Relaxed surfaces of RbVO3 (Pbcm)

Miller indices refer to the conventional cell with roughly a = 5.3 Å, b = 11.4 Å, c = 5.7 Å. A slab's termination, or an adsorbate's site, needn't be the most stable one. Unless it was free, the lattice is the bulk crystal's, which may come from another functional.

A (010) slab with CO added as an adsorbate (1 C, 25 O, 8 Rb and 8 V atoms), relaxed in r2SCAN+U with the first 12 atoms held:
42
Lattice="5.3093 5.7001 0 -5.3093 5.7001 0 0 0 26.449" pbc="T T F"
O 2.164 6.72 6.701
O -3.01 7.525 6.744
Rb 0.441 4.249 7.395
Rb 0.16 9.946 7.421
O -0.838 1.261 8.055
V 2.83 6.996 8.157
V -2.425 7.242 8.234
O -0.783 7.274 8.217
O -3.033 5.674 8.921
O 2.275 8.562 8.889
O 2.238 2.856 9.299
O 2.256 5.692 9.272
V -2.486 4.256 9.893
O -0.849 4.225 10.077
V 2.788 4.278 10.25
O -0.877 9.988 10.359
Rb 0.303 1.325 10.768
Rb 0.467 7.238 10.941
O -3.221 4.215 11.356
O 2.103 4.325 11.735
O -2.119 7.07 12.208
O 3.22 7.173 12.605
Rb -0.484 4.176 13.007
Rb -0.304 10.098 13.182
O 0.864 1.432 13.584
V -2.802 7.135 13.693
O 0.846 7.171 13.876
V 2.482 7.146 14.066
O -2.245 8.565 14.632
O -2.279 5.726 14.681
O -2.289 2.855 15.054
O 3.035 5.739 15.055
O 0.774 4.151 15.705
V 2.414 4.165 15.709
V -2.842 4.417 15.796
O 0.827 10.146 15.912
Rb -0.455 7.156 16.542
Rb -0.167 1.501 16.557
O 2.973 3.841 17.206
O -2.159 4.685 17.246
C 3.9 5.695 19.291
O 3.579 5.03 20.14

A (010) slab with CO added as an adsorbate (1 C, 25 O, 8 Rb and 8 V atoms), relaxed in r2SCAN+U with the first 12 atoms held:
42
Lattice="5.3093 5.7001 0 -5.3093 5.7001 0 0 0 26.449" pbc="T T F"
O 2.164 6.72 6.701
O -3.01 7.525 6.744
Rb 0.441 4.249 7.395
Rb 0.16 9.946 7.421
O -0.838 1.261 8.055
V 2.83 6.996 8.157
V -2.425 7.242 8.234
O -0.783 7.274 8.217
O -3.033 5.674 8.921
O 2.275 8.562 8.889
O 2.238 2.856 9.299
O 2.256 5.692 9.272
V -2.486 4.256 9.895
O -0.85 4.227 10.082
V 2.79 4.278 10.248
O -0.875 9.988 10.35
Rb 0.308 1.324 10.773
Rb 0.462 7.235 10.936
O -3.224 4.218 11.356
O 2.112 4.323 11.735
O -2.119 7.078 12.219
O 3.213 7.171 12.589
Rb -0.469 4.175 13.017
Rb -0.323 10.085 13.17
O 0.864 1.425 13.594
V -2.802 7.131 13.703
O 0.843 7.161 13.87
V 2.48 7.14 14.052
O -2.275 5.716 14.684
O -2.248 8.554 14.651
O -2.286 2.846 15.043
O 3.035 5.733 15.036
O 0.783 4.148 15.742
V 2.424 4.166 15.722
V -2.854 4.401 15.78
O 0.813 10.126 15.877
Rb -0.179 1.492 16.565
Rb -0.453 7.121 16.567
O 3.011 3.874 17.211
O -2.205 4.657 17.248
C 0.292 10.356 18.694
O 0.434 9.273 18.974

A (010) slab with H2O added as an adsorbate (2 H, 25 O, 8 Rb and 8 V atoms), relaxed in r2SCAN+U with the first 12 atoms held:
43
Lattice="5.3093 5.7001 0 -5.3093 5.7001 0 0 0 26.449" pbc="T T F"
O 2.164 6.72 6.701
O -3.01 7.525 6.744
Rb 0.441 4.249 7.395
Rb 0.16 9.946 7.421
O -0.838 1.261 8.055
V 2.83 6.996 8.157
V -2.425 7.242 8.234
O -0.783 7.274 8.217
O -3.033 5.674 8.921
O 2.275 8.562 8.889
O 2.238 2.856 9.299
O 2.256 5.692 9.272
V -2.488 4.256 9.896
O -0.852 4.221 10.085
V 2.786 4.278 10.251
O -0.879 9.991 10.361
Rb 0.301 1.321 10.759
Rb 0.467 7.234 10.949
O -3.227 4.211 11.356
O 2.1 4.333 11.735
O -2.121 7.084 12.196
O 3.226 7.173 12.663
Rb -0.478 4.124 13.031
Rb -0.342 10.119 13.186
O 0.862 1.418 13.556
V -2.808 7.122 13.68
O 0.826 7.172 13.879
V 2.457 7.14 14.107
O -2.279 5.69 14.64
O -2.255 8.548 14.631
O -2.338 2.841 15.125
O 2.961 5.711 15.09
V 2.397 4.113 15.74
O 0.762 4.065 15.771
V -2.866 4.44 15.799
O 0.808 10.178 15.896
Rb -0.403 7.149 16.514
Rb -0.332 1.429 16.746
O 3.015 3.786 17.221
O -2.194 4.783 17.252
H -2.872 6.34 18.185
H -2.897 7.924 18.166
O -3.398 7.126 18.409

A (010) slab with H2O added as an adsorbate (2 H, 25 O, 8 Rb and 8 V atoms), relaxed in r2SCAN+U with the first 12 atoms held:
43
Lattice="5.3093 5.7001 0 -5.3093 5.7001 0 0 0 26.449" pbc="T T F"
O 2.164 6.72 6.701
O -3.01 7.525 6.744
Rb 0.441 4.249 7.395
Rb 0.16 9.946 7.421
O -0.838 1.261 8.055
V 2.83 6.996 8.157
V -2.425 7.242 8.234
O -0.783 7.274 8.217
O -3.033 5.674 8.921
O 2.275 8.562 8.889
O 2.238 2.856 9.299
O 2.256 5.692 9.272
V -2.484 4.256 9.889
O -0.847 4.235 10.068
V 2.784 4.28 10.254
O -0.881 9.984 10.374
Rb 0.351 1.319 10.831
Rb 0.433 7.259 10.895
O -3.217 4.228 11.353
O 2.092 4.295 11.735
O -2.078 6.998 12.337
O 3.193 7.169 12.491
Rb -0.522 4.261 12.966
Rb -0.288 10.074 13.208
O 0.915 1.35 13.704
V -2.753 7.111 13.823
O 0.814 7.254 13.769
V 2.447 7.179 13.949
O -2.225 8.599 14.694
O -2.294 2.892 14.909
O -2.173 5.78 14.886
O 2.948 5.766 14.951
O 0.694 4.089 15.56
V 2.319 4.219 15.654
V -2.744 4.365 15.854
O 0.929 10.149 16.025
Rb -0.287 1.462 16.545
Rb -0.365 7.535 16.729
O 2.795 4.05 17.212
O -2.012 4.323 17.309
H -0.324 4.835 18.094
H 1.216 4.845 18.183
O 0.428 5.361 18.415

A (010) slab with H2O added as an adsorbate (2 H, 25 O, 8 Rb and 8 V atoms), relaxed in r2SCAN+U with the first 12 atoms held:
43
Lattice="5.3093 5.7001 0 -5.3093 5.7001 0 0 0 26.449" pbc="T T F"
O 2.164 6.72 6.701
O -3.01 7.525 6.744
Rb 0.441 4.249 7.395
Rb 0.16 9.946 7.421
O -0.838 1.261 8.055
V 2.83 6.996 8.157
V -2.425 7.242 8.234
O -0.783 7.274 8.217
O -3.033 5.674 8.921
O 2.275 8.562 8.889
O 2.238 2.856 9.299
O 2.256 5.692 9.272
V -2.486 4.257 9.893
O -0.849 4.252 10.078
V 2.787 4.28 10.253
O -0.878 9.973 10.364
Rb 0.366 1.312 10.842
Rb 0.4 7.232 10.864
O -3.223 4.249 11.355
O 2.103 4.285 11.738
O -2.1 7.053 12.44
O 3.191 7.163 12.353
Rb -0.495 4.311 12.996
Rb -0.293 9.957 13.193
O 0.841 1.402 13.73
O 0.862 7.142 13.715
V 2.504 7.137 13.837
V -2.83 7.116 13.903
O -2.262 2.854 14.792
O 3.079 5.737 14.824
O -2.309 5.721 14.912
O -2.28 8.552 14.851
O 0.778 4.336 15.687
V 2.414 4.317 15.706
V -2.839 4.235 15.814
O 0.833 9.887 15.952
Rb -0.262 1.494 16.548
Rb -0.344 7.063 16.559
O -2.125 4.128 17.268
O 2.955 4.329 17.259
H 2.527 2.829 18.004
O -2.988 7.566 18.074
H -2.931 7.337 19.006

A (010) slab with H2O added as an adsorbate (2 H, 25 O, 8 Rb and 8 V atoms), relaxed in r2SCAN+U with the first 12 atoms held:
43
Lattice="5.3093 5.7001 0 -5.3093 5.7001 0 0 0 26.449" pbc="T T F"
O 2.164 6.72 6.701
O -3.01 7.525 6.744
Rb 0.441 4.249 7.395
Rb 0.16 9.946 7.421
O -0.838 1.261 8.055
V 2.83 6.996 8.157
V -2.425 7.242 8.234
O -0.783 7.274 8.217
O -3.033 5.674 8.921
O 2.275 8.562 8.889
O 2.238 2.856 9.299
O 2.256 5.692 9.272
V -2.484 4.256 9.889
O -0.847 4.238 10.067
V 2.785 4.28 10.254
O -0.881 9.983 10.374
Rb 0.359 1.323 10.844
Rb 0.423 7.258 10.886
O -3.217 4.23 11.353
O 2.092 4.289 11.735
O -2.072 6.983 12.378
O 3.193 7.155 12.468
Rb -0.52 4.296 12.965
Rb -0.288 10.077 13.21
O 0.918 1.347 13.738
O 0.817 7.249 13.75
V -2.75 7.117 13.86
V 2.449 7.187 13.927
O -2.227 8.618 14.707
O -2.296 2.919 14.859
O -2.163 5.806 14.952
O 2.953 5.788 14.95
O 0.692 4.121 15.552
V 2.315 4.246 15.657
V -2.74 4.355 15.858
O 0.933 10.137 16.029
Rb -0.299 1.504 16.542
Rb -0.357 7.584 16.749
O 2.78 4.084 17.219
O -2.011 4.224 17.312
H -0.355 4.846 18.073
H 1.183 4.872 18.166
O 0.39 5.377 18.401

A (010) slab (24 O, 8 Rb and 8 V atoms), relaxed in r2SCAN+U with the first 12 atoms held:
40
Lattice="5.3093 5.7001 0 -5.3093 5.7001 0 0 0 26.449" pbc="T T F"
O 2.164 6.72 6.701
O -3.01 7.525 6.744
Rb 0.441 4.249 7.395
Rb 0.16 9.946 7.421
O -0.838 1.261 8.055
V 2.83 6.996 8.157
V -2.425 7.242 8.234
O -0.783 7.274 8.217
O -3.033 5.674 8.921
O 2.275 8.562 8.889
O 2.238 2.856 9.299
O 2.256 5.692 9.272
V -2.486 4.256 9.894
O -0.85 4.225 10.081
V 2.789 4.278 10.249
O -0.875 9.988 10.355
Rb 0.305 1.323 10.773
Rb 0.465 7.236 10.94
O -3.223 4.216 11.355
O 2.109 4.325 11.735
O -2.12 7.07 12.208
O 3.215 7.177 12.606
Rb -0.477 4.167 13.014
Rb -0.317 10.091 13.177
O 0.866 1.418 13.591
V -2.799 7.126 13.695
O 0.839 7.176 13.876
V 2.475 7.146 14.066
O -2.247 8.554 14.635
O -2.269 5.715 14.678
O 3.02 5.732 15.046
O -2.286 2.844 15.065
O 0.768 4.122 15.722
V 2.409 4.155 15.713
V -2.841 4.412 15.794
O 0.827 10.147 15.898
Rb -0.164 1.462 16.536
Rb -0.458 7.163 16.559
O 2.987 3.848 17.201
O -2.174 4.691 17.249
